Relaxed structures: IrAl2

Films of IrAl2 with (001) faces were cut to different thicknesses. Each has the bulk's composition, and bare surfaces. The in-plane lattice was held at the bulk's, and all atoms relaxed.

IrAl2 (Cmcm), relaxed in PBEsol (GPAW):
{"group": "Cmcm", "cell": {"a": 3.933, "b": 12.935, "c": 10.672}, "sites": [["Al", "4c", 0, 0.0428, 0.25], ["Al", "4c", 0, 0.2387, 0.25], ["Al", "8f", 0, 0.1792, 0.5142], ["Al", "8f", 0, 0.4408, 0.1072], ["Ir", "4c", 0, 0.146, 0.75], ["Ir", "8f", 0, 0.359, 0.6221]]}

The (001) surface of IrAl2 (Cmcm), 7.1 Å film, relaxed in r2SCAN (VASP):
12
Lattice="6.7659 0.004 0 -1.1416 3.757 0 0 0 18.3327" pbc="T T F"
Ir 1.661 0.505 6.732
Al 2.512 2.815 6.667
Al 5.005 3.573 6.757
Ir 4.409 1.34 7.781
Al 0.111 2.086 7.98
Al 2.189 0.665 9.037
Al 3.435 3.096 9.295
Al 5.513 1.675 10.352
Ir 1.216 2.421 10.552
Al 0.619 0.188 11.575
Ir 3.963 3.256 11.601
Al 3.113 0.946 11.666

The (001) surface of IrAl2 (Cmcm), 7.1 Å film, relaxed in PBEsol (GPAW):
12
Lattice="6.7598 -0.0015 0 -1.1436 3.7636 0 0 0 18.3327" pbc="T T F"
Al 2.503 2.816 6.623
Ir 1.668 0.507 6.742
Al 5.002 3.576 6.737
Ir 4.392 1.334 7.763
Al 0.109 2.089 7.984
Al 2.182 0.663 9.059
Al 3.434 3.099 9.274
Al 5.507 1.673 10.348
Ir 1.225 2.428 10.57
Al 0.614 0.187 11.596
Ir 3.948 3.255 11.59
Al 3.113 0.946 11.71

The (001) surface of IrAl2 (Cmcm), 12.4 Å film, relaxed in r2SCAN (VASP):
21
Lattice="6.7659 0.004 0 -1.1416 3.757 0 0 0 23.6653" pbc="T T F"
Ir 1.715 0.521 6.709
Al 2.574 2.834 6.764
Al 5.055 3.588 6.782
Ir 4.457 1.354 7.812
Al 0.161 2.101 7.983
Al 2.221 0.675 9.036
Al 3.434 3.095 9.356
Al 5.507 1.673 10.322
Ir 1.198 2.416 10.465
Al 0.599 0.182 11.833
Al 3.027 0.92 11.833
Ir 3.894 3.235 11.833
Ir 1.198 2.416 13.2
Al 5.507 1.673 13.344
Al 3.434 3.095 14.309
Al 2.221 0.675 14.63
Al 0.161 2.101 15.683
Ir 4.457 1.354 15.853
Al 2.574 2.834 16.901
Al 5.055 3.588 16.883
Ir 1.715 0.521 16.956

The (001) surface of IrAl2 (Cmcm), 12.4 Å film, relaxed in PBEsol (GPAW):
21
Lattice="6.7598 -0.0015 0 -1.1436 3.7636 0 0 0 23.6653" pbc="T T F"
Ir 1.723 0.524 6.716
Al 2.57 2.837 6.722
Al 5.054 3.591 6.775
Ir 4.443 1.35 7.802
Al 0.162 2.105 7.99
Al 2.215 0.673 9.049
Al 3.429 3.097 9.345
Al 5.496 1.67 10.32
Ir 1.197 2.419 10.476
Al 0.594 0.18 11.833
Al 3.025 0.919 11.833
Ir 3.879 3.234 11.833
Ir 1.197 2.419 13.189
Al 5.496 1.67 13.345
Al 3.429 3.097 14.321
Al 2.215 0.673 14.616
Al 0.162 2.105 15.676
Ir 4.443 1.35 15.863
Ir 1.723 0.524 16.95
Al 2.57 2.837 16.943
Al 5.054 3.591 16.89

The (001) surface of IrAl2 (Cmcm), 17.8 Å film, relaxed in r2SCAN (VASP):
30
Lattice="6.7659 0.004 0 -1.1416 3.757 0 0 0 28.998" pbc="T T F"
Ir 1.661 0.505 6.711
Al 2.522 2.818 6.76
Al 5.004 3.572 6.78
Ir 4.402 1.338 7.801
Al 0.108 2.085 7.994
Al 2.173 0.66 9.04
Al 3.386 3.081 9.35
Al 5.457 1.658 10.331
Ir 1.15 2.401 10.465
Al 2.963 0.9 11.847
Ir 3.831 3.216 11.819
Al 0.54 0.164 11.851
Ir 1.172 2.408 13.209
Al 5.46 1.659 13.352
Al 3.403 3.086 14.336
Al 2.221 0.675 14.662
Al 0.164 2.102 15.646
Ir 4.452 1.353 15.789
Al 5.084 3.597 17.147
Ir 1.793 0.545 17.179
Al 2.662 2.861 17.151
Ir 4.474 1.359 18.533
Al 0.167 2.103 18.667
Al 2.239 0.68 19.648
Al 3.452 3.101 19.958
Al 5.517 1.676 21.004
Ir 1.222 2.423 21.197
Al 0.621 0.189 22.218
Al 3.102 0.943 22.238
Ir 3.963 3.256 22.287

The (001) surface of IrAl2 (Cmcm), 17.8 Å film, relaxed in PBEsol (GPAW):
30
Lattice="6.7598 -0.0015 0 -1.1436 3.7636 0 0 0 28.998" pbc="T T F"
Ir 1.664 0.506 6.722
Al 2.511 2.819 6.715
Al 4.996 3.573 6.777
Ir 4.382 1.332 7.789
Al 0.105 2.087 8.003
Al 2.162 0.657 9.058
Al 3.379 3.082 9.338
Al 5.443 1.654 10.33
Ir 1.147 2.404 10.479
Ir 3.815 3.215 11.815
Al 0.534 0.162 11.852
Al 2.96 0.899 11.854
Ir 1.169 2.411 13.2
Al 5.451 1.656 13.353
Al 3.4 3.089 14.338
Al 2.216 0.673 14.66
Al 0.165 2.106 15.645
Ir 4.447 1.351 15.798
Al 2.656 2.863 17.144
Al 5.082 3.6 17.146
Ir 1.801 0.547 17.183
Ir 4.469 1.358 18.519
Al 0.173 2.108 18.668
Al 2.238 0.68 19.66
Al 3.454 3.105 19.94
Al 5.511 1.675 20.995
Ir 1.234 2.43 21.209
Al 0.621 0.189 22.221
Al 3.105 0.943 22.283
Ir 3.952 3.256 22.276

The (001) surface of IrAl2 (Cmcm), 23.1 Å film, relaxed in r2SCAN (VASP):
39
Lattice="6.7659 0.004 0 -1.1416 3.757 0 0 0 34.3306" pbc="T T F"
Ir 1.69 0.514 6.706
Al 2.551 2.827 6.759
Al 5.033 3.581 6.779
Ir 4.432 1.347 7.797
Al 0.137 2.093 7.996
Al 2.204 0.67 9.036
Al 3.419 3.091 9.349
Al 5.488 1.668 10.335
Ir 1.181 2.411 10.456
Al 2.991 0.909 11.845
Ir 3.859 3.225 11.817
Al 0.567 0.172 11.858
Ir 1.199 2.416 13.2
Al 5.489 1.668 13.362
Al 3.425 3.093 14.343
Al 2.243 0.682 14.659
Al 0.189 2.109 15.651
Ir 4.476 1.36 15.787
Ir 1.828 0.555 17.165
Al 2.698 2.872 17.165
Al 5.115 3.606 17.165
Ir 4.476 1.36 18.544
Al 0.189 2.109 18.679
Al 2.243 0.682 19.672
Al 3.425 3.093 19.988
Al 5.489 1.668 20.969
Ir 1.199 2.416 21.131
Al 0.567 0.172 22.473
Al 2.991 0.909 22.485
Ir 3.859 3.225 22.514
Ir 1.181 2.411 23.875
Al 5.488 1.668 23.996
Al 3.419 3.091 24.982
Al 2.204 0.67 25.294
Al 0.137 2.093 26.334
Ir 4.432 1.347 26.534
Ir 1.69 0.514 27.624
Al 2.551 2.827 27.571
Al 5.033 3.581 27.551

The (001) surface of IrAl2 (Cmcm), 23.1 Å film, relaxed in PBEsol (GPAW):
39
Lattice="6.7598 -0.0015 0 -1.1436 3.7636 0 0 0 34.3306" pbc="T T F"
Ir 1.695 0.515 6.719
Al 2.542 2.828 6.715
Al 5.027 3.583 6.777
Ir 4.414 1.341 7.787
Al 0.136 2.097 8.005
Al 2.196 0.667 9.055
Al 3.414 3.093 9.338
Al 5.476 1.664 10.335
Ir 1.181 2.414 10.471
Ir 3.846 3.224 11.815
Al 0.565 0.172 11.859
Al 2.991 0.909 11.853
Ir 1.2 2.42 13.192
Al 5.481 1.666 13.364
Al 3.423 3.096 14.347
Al 2.239 0.68 14.656
Al 0.192 2.114 15.651
Ir 4.471 1.359 15.799
Ir 1.836 0.558 17.165
Al 2.693 2.874 17.165
Al 5.112 3.609 17.165
Ir 4.471 1.359 18.532
Al 0.192 2.114 18.68
Al 2.239 0.68 19.675
Al 3.423 3.096 19.984
Al 5.481 1.666 20.967
Ir 1.2 2.42 21.139
Al 0.565 0.172 22.471
Al 2.991 0.909 22.478
Ir 3.846 3.224 22.515
Ir 1.181 2.414 23.859
Al 5.476 1.664 23.996
Al 3.414 3.093 24.993
Al 2.196 0.667 25.276
Al 0.136 2.097 26.326
Ir 4.414 1.341 26.544
Ir 1.695 0.515 27.612
Al 2.542 2.828 27.615
Al 5.027 3.583 27.554
